Relaxed surfaces of BBr3Mo8S16 (R3)

Miller indices refer to the conventional cell with roughly a = 6.3 Å, c = 48.4 Å. A slab's termination, or an adsorbate's site, needn't be the most stable one. Unless it was free, the lattice is the bulk crystal's, which may come from another functional.

A (0001) slab (BBr3Mo8S16), relaxed in r2SCAN+rVV10 with the first 8 atoms held:
28
Lattice="6.3488 0 0 -3.1744 5.4982 0 0 0 27.3006" pbc="T T F"
Mo 1.586 0.92 12.253
Mo 4.759 0.914 12.253
Mo 0 3.665 12.253
Mo 3.178 3.664 12.253
S 0 0 13.808
S 3.172 0 13.809
S -1.586 2.747 13.809
S 1.589 2.752 13.809
Br 4.449 0.014 7.25
Br 0.962 1.638 7.25
Br 4.113 3.846 7.25
B 0 0 7.253
S 0 0 10.699
S 3.168 0 10.698
S -1.584 2.743 10.698
S 1.591 2.755 10.698
S 1.587 0.916 16.905
S 4.762 0.916 16.905
S 0 3.665 16.905
S 3.174 3.665 16.905
Mo 0 1.833 18.46
Mo 3.174 1.833 18.46
Mo -1.587 4.582 18.46
Mo 1.587 4.582 18.46
S 1.587 0.916 20.015
S 4.762 0.916 20.015
S 0 3.665 20.015
S 3.174 3.665 20.015

A (0001) slab (BBr3Mo8S16), relaxed in r2SCAN+rVV10:
28
Lattice="6.3488 0 0 -3.1744 5.4982 0 0 0 27.6165" pbc="T T F"
S 0 0 7.291
S 3.172 0 7.29
S -1.586 2.747 7.29
S 1.589 2.752 7.29
Mo 1.586 0.92 8.845
Mo 4.759 0.914 8.845
Mo 0 3.665 8.845
Mo 3.178 3.664 8.845
S 0 0 10.398
S 3.167 0 10.4
S -1.584 2.743 10.4
S 1.591 2.755 10.4
B 0 0 13.808
Br 4.449 0.024 13.808
Br 0.97 1.633 13.808
Br 4.103 3.841 13.808
S 0 0 17.218
S 3.167 0 17.216
S -1.584 2.743 17.216
S 1.591 2.755 17.216
Mo 1.586 0.92 18.771
Mo 4.759 0.914 18.771
Mo 0 3.665 18.771
Mo 3.178 3.664 18.771
S 0 0 20.326
S 3.172 0 20.327
S -1.586 2.747 20.327
S 1.589 2.752 20.327
